Relaxed point defects in La3Cu4 (Immm)

Each is one defect in a periodic cell, named by the atoms that it adds and removes. Nearby atoms may have rearranged, and its site needn't be the most stable one. Unless it was free, the lattice is the bulk crystal's, which may come from another functional.

One La vacancy (Cu28La20, net moment 2.9 μB), relaxed in r2SCAN:
48
Lattice="-3.8694 0 8.6143 -1.9347 9.7621 2.1536 -7.7388 0 -12.9214" pbc="T T T"
La -7.811 0.074 -10.794
Cu -5.889 1.306 -8.662
Cu -9.661 1.35 -8.629
Cu -7.805 7.213 -8.584
La -7.762 3.644 -8.329
La -3.879 0.031 -6.446
La -7.777 0.105 -6.429
Cu -5.72 2.595 -6.409
La -9.79 6.174 -6.384
Cu -7.833 8.567 -6.441
Cu -10.123 2.796 -6.348
Cu -5.801 1.247 -4.276
Cu -9.869 1.384 -4.287
Cu -11.504 3.342 -4.313
La -7.82 3.534 -4.26
Cu -7.851 7.222 -4.288
Cu -11.605 7.46 -4.291
La -3.803 3.545 -4.195
Cu -10.155 2.756 -2.228
La -9.807 6.132 -2.189
La -5.826 6.17 -2.153
La -7.8 0.008 -2.146
Cu -5.741 2.554 -2.122
Cu -7.819 8.517 -2.144
Cu -11.637 8.65 -2.096
La -7.726 3.519 -0.081
Cu -5.736 1.244 0.006
La -3.534 3.402 -0.018
Cu -7.81 7.186 -0.011
Cu -3.847 7.228 -0.012
La -5.837 9.722 -0.016
Cu -5.811 2.579 2.126
Cu -1.275 2.96 2.052
La -5.809 6.212 2.117
La -1.871 6.25 2.081
Cu -3.918 8.54 2.15
La -3.893 0.014 2.199
La -9.71 6.22 2.226
Cu -7.736 8.525 2.162
La -3.762 3.634 4.011
Cu -3.875 7.232 4.312
Cu -5.717 1.337 4.416
Cu -7.698 7.227 4.351
Cu -3.879 8.622 6.436
La -3.906 0.121 6.507
Cu -5.139 2.945 6.528
La -5.748 6.209 6.537
Cu -7.72 8.583 6.484

One Cu vacancy (Cu27La21, net moment 4.6 μB), relaxed in r2SCAN:
48
Lattice="-3.8694 0 8.6143 -1.9347 9.7621 2.1536 -7.7388 0 -12.9214" pbc="T T T"
La -7.737 3.59 -8.656
Cu -9.68 1.248 -8.593
Cu -5.806 1.232 -8.618
Cu -7.759 7.16 -8.624
La -9.674 9.738 -8.614
La -7.731 0.014 -6.472
Cu -9.654 2.57 -6.464
Cu -5.817 2.558 -6.473
Cu -7.747 8.512 -6.472
La -9.684 6.209 -6.427
Cu -9.652 1.231 -4.334
Cu -5.816 1.239 -4.316
La -11.613 3.489 -4.298
La -7.739 3.586 -4.309
La -3.872 3.573 -4.306
Cu -7.725 7.206 -4.314
Cu -9.657 2.528 -2.166
Cu -5.802 2.545 -2.155
La -9.67 6.209 -2.183
La -5.804 6.187 -2.151
Cu -7.745 8.52 -2.162
Cu -11.601 8.539 -2.114
Cu -5.797 1.232 0.004
Cu -1.955 1.215 0.008
La -7.74 3.564 -0.014
La -3.863 3.571 0.008
Cu -7.737 7.188 -0.011
Cu -3.885 7.203 0.006
La -9.664 9.74 -0.005
La -5.808 9.75 0.003
La -7.74 -0.001 2.148
La -9.673 6.188 2.135
La -1.926 6.208 2.123
Cu -1.959 2.537 2.166
Cu -5.797 2.556 2.161
La -5.806 6.181 2.173
Cu -7.738 8.51 2.154
Cu -3.864 8.501 2.166
Cu -5.801 1.239 4.31
La -3.872 3.597 4.337
Cu -7.743 7.189 4.316
Cu -3.85 7.159 4.319
La -5.815 9.741 4.319
Cu -3.874 8.55 6.419
La -3.878 0.006 6.465
Cu -5.817 2.54 6.469
La -5.81 6.208 6.492
Cu -7.738 8.52 6.467
